Relaxed surfaces of Na2GeSe3 (Cmc21)

Miller indices refer to the conventional cell with roughly a = 13.9 Å, b = 8.0 Å, c = 6.2 Å. A slab's termination, or an adsorbate's site, needn't be the most stable one. Unless it was free, the lattice is the bulk crystal's, which may come from another functional.

A (100) slab (4 Ge, 8 Na and 12 Se atoms), relaxed in r2SCAN+rVV10:
24
Lattice="6.0922 0 0 0 8.1178 0 0 0 26.194" pbc="T T F"
Se 0.468 2.347 7.575
Se 3.514 5.771 7.575
Na 3.427 2.83 7.676
Na 0.381 5.288 7.676
Ge 0.111 1.357 9.627
Ge 3.157 6.761 9.627
Se 3.826 0.952 9.812
Se 0.78 7.166 9.812
Se 0.609 2.508 11.574
Se 3.655 5.61 11.574
Na 3.58 2.778 12.025
Na 0.534 5.339 12.025
Na 0.534 1.281 14.169
Na 3.58 6.837 14.169
Se 3.655 1.551 14.62
Se 0.609 6.567 14.62
Se 0.78 3.107 16.382
Se 3.826 5.011 16.382
Ge 3.157 2.702 16.567
Ge 0.111 5.416 16.567
Na 0.381 1.229 18.518
Na 3.427 6.889 18.518
Se 3.514 1.712 18.619
Se 0.468 6.406 18.619

A (010) slab (6 Ge, 12 Na and 18 Se atoms), relaxed in r2SCAN+rVV10:
36
Lattice="6.0922 0 0 0 13.7311 0 0 0 25.011" pbc="T T F"
Se 3.898 0 7.255
Na 0.389 4.546 7.742
Na 0.389 9.185 7.742
Se 3.519 4.904 7.861
Se 3.519 8.828 7.861
Ge 5.846 0 8.318
Se 0.635 1.975 9.002
Ge 3.167 6.866 9.028
Se 0.635 11.756 9.002
Na 3.563 2.245 9.162
Na 3.563 11.486 9.162
Se 0.773 6.866 9.45
Se 3.825 6.866 11.363
Ge 0.114 6.866 11.762
Na 0.524 2.261 11.872
Na 0.524 11.47 11.872
Se 3.639 1.945 12.102
Se 3.639 11.786 12.102
Se 0.593 4.92 12.909
Se 0.593 8.811 12.909
Na 3.57 4.604 13.139
Na 3.57 9.127 13.139
Ge 3.16 0 13.249
Se 0.779 0 13.648
Se 3.819 0 15.561
Na 0.517 4.62 15.849
Na 0.517 9.111 15.849
Ge 0.121 0 15.983
Se 3.681 4.891 16.009
Se 3.681 8.84 16.009
Ge 2.8 6.866 16.693
Se 0.473 1.962 17.15
Se 0.473 11.769 17.15
Na 3.435 2.319 17.269
Na 3.435 11.412 17.269
Se 0.852 6.866 17.756

A (110) slab (4 Ge, 8 Na and 12 Se atoms), relaxed in r2SCAN+rVV10:
24
Lattice="6.0922 0 0 0 7.9756 0 0 0 27.0866" pbc="T T F"
Se 3.93 3.973 7.308
Se 0.426 6.797 7.596
Na 3.364 6.791 7.832
Ge 5.862 4.707 8.153
Se 0.713 3.417 9.773
Na 0.434 0.523 9.966
Na 3.629 3.298 10.109
Se 3.562 0.409 10.369
Na 0.564 4.619 12.365
Se 3.681 5.056 12.429
Ge 3.178 7.307 12.376
Se 0.786 7.473 12.713
Se 3.832 0.503 14.373
Ge 0.132 0.669 14.71
Se 0.635 2.92 14.657
Na 3.61 3.357 14.721
Se 0.516 7.566 16.717
Na 0.583 4.677 16.978
Na 3.48 7.453 17.121
Se 3.759 4.559 17.314
Ge 2.816 3.268 18.933
Na 0.318 1.185 19.255
Se 3.472 1.178 19.49
Se 0.884 4.003 19.779

A (310) slab (6 Ge, 12 Na and 18 Se atoms), relaxed in r2SCAN+rVV10 with the first 22 atoms held:
36
Lattice="6.0922 0 0 0 13.9788 0 0 0 27.9471" pbc="T T F"
Na 3.523 8.249 11.337
Ge 3.132 12.83 11.333
Na 3.523 3.556 11.397
Se 0.552 3.079 11.452
Se 0.739 13.114 11.492
Se 3.785 0.865 12.468
Se 3.598 10.9 12.508
Ge 0.086 1.148 12.628
Na 0.476 5.73 12.623
Na 0.476 10.423 12.563
Se 3.598 5.93 13.059
Se 0.552 1.142 14.888
Na 3.523 1.341 15.324
Ge 3.132 5.923 15.319
Se 0.552 10.15 15.439
Na 3.523 10.627 15.384
Se 0.739 6.206 15.479
Se 3.598 3.992 16.495
Se 3.785 7.936 16.455
Na 0.476 3.516 16.55
Ge 0.086 8.22 16.615
Na 0.476 12.801 16.61
Se 0.305 10.103 7.464
Na 3.214 10.219 7.906
Se 3.831 7.435 8.547
Na 0.365 12.794 8.712
Ge 5.765 8.491 8.917
Se 3.492 12.899 9.044
Se 0.653 8.093 10.924
Se 3.699 12.957 17.024
Se 0.446 8.151 18.903
Ge 2.719 12.559 19.03
Na 3.411 8.256 19.235
Se 0.785 13.615 19.4
Na 0.167 10.831 20.042
Se 3.351 10.947 20.483
